Relaxed crystal structures

Rb2Hg2PdCl8 (C2/m), relaxed in PBE:
{"group": "C2/m", "cell": {"a": 11.71, "b": 7.112, "c": 10.411, "beta": 108.46}, "sites": [["Rb", "4i", 0.3924, 0, 0.1595], ["Hg", "4i", 0.1315, 0, 0.39], ["Pd", "2a", 0, 0, 0], ["Cl", "4i", 0.0785, 0, 0.6867], ["Cl", "4i", 0.3405, 0, 0.4845], ["Cl", "8j", 0.1268, 0.2306, 0.1283]]}

Rb2PbCl6 (Fm-3m), relaxed in PBE:
{"group": "Fm-3m", "cell": {"a": 10.565}, "sites": [["Rb", "8c", 0.25, 0.25, 0.25], ["Pb", "4a", 0, 0, 0], ["Cl", "24e", 0.2431, 0, 0]]}

PbCl4 (I-43m), relaxed in PBE:
{"group": "I-43m", "cell": {"a": 8.141}, "sites": [["Pb", "2a", 0, 0, 0], ["Cl", "8c", 0.1714, 0.1714, 0.1714]]}

RbSbCl6 (F-43m), relaxed in PBE:
{"group": "F-43m", "cell": {"a": 10.481}, "sites": [["Rb", "4c", 0.25, 0.25, 0.25], ["Sb", "4a", 0, 0, 0], ["Cl", "24f", 0.2306, 0, 0]]}

RbAuCl3 (I4/mmm), relaxed in PBE:
{"group": "I4/mmm", "cell": {"a": 7.503, "c": 11.105}, "sites": [["Rb", "4d", 0, 0.5, 0.25], ["Au", "2a", 0, 0, 0], ["Au", "2b", 0, 0, 0.5], ["Cl", "8h", 0.2218, 0.2218, 0], ["Cl", "4e", 0, 0, 0.2915]]}

Rb2NaCoCl6 (Fm-3m), relaxed in PBE:
{"group": "Fm-3m", "cell": {"a": 10.138}, "sites": [["Rb", "8c", 0.25, 0.25, 0.25], ["Co", "4a", 0, 0, 0], ["Na", "4b", 0.5, 0.5, 0.5], ["Cl", "24e", 0.2249, 0, 0]]}

Rb2PdCl4 (P4/mmm), relaxed in PBE:
{"group": "P4/mmm", "cell": {"a": 7.367, "c": 4.457}, "sites": [["Rb", "2e", 0, 0.5, 0.5], ["Pd", "1a", 0, 0, 0], ["Cl", "4j", 0.2237, 0.2237, 0]]}

RbBrCl4 (I4/mcm), relaxed in PBE:
{"group": "I4/mcm", "cell": {"a": 7.883, "c": 13.66}, "sites": [["Rb", "4a", 0, 0, 0.25], ["Br", "4d", 0, 0.5, 0], ["Cl", "16l", 0.1541, 0.6541, 0.1235]]}

RbICl4 (I4/mcm), relaxed in PBE:
{"group": "I4/mcm", "cell": {"a": 7.968, "c": 14.058}, "sites": [["Rb", "4a", 0, 0, 0.25], ["I", "4d", 0, 0.5, 0], ["Cl", "16l", 0.1605, 0.6605, 0.1267]]}

Rb2SbCl6 (P4/mmm), relaxed in PBE:
{"group": "P4/mmm", "cell": {"a": 7.43, "c": 10.473}, "sites": [["Rb", "4i", 0, 0.5, 0.2686], ["Sb", "1a", 0, 0, 0], ["Sb", "1d", 0.5, 0.5, 0.5], ["Cl", "2g", 0, 0, 0.237], ["Cl", "4j", 0.2361, 0.2361, 0], ["Cl", "2h", 0.5, 0.5, 0.2512], ["Cl", "4k", 0.2519, 0.2519, 0.5]]}

RbVCl6 (F-43m), relaxed in PBE:
{"group": "F-43m", "cell": {"a": 10.178}, "sites": [["Rb", "4c", 0.25, 0.25, 0.25], ["V", "4a", 0, 0, 0], ["Cl", "24f", 0.2238, 0, 0]]}
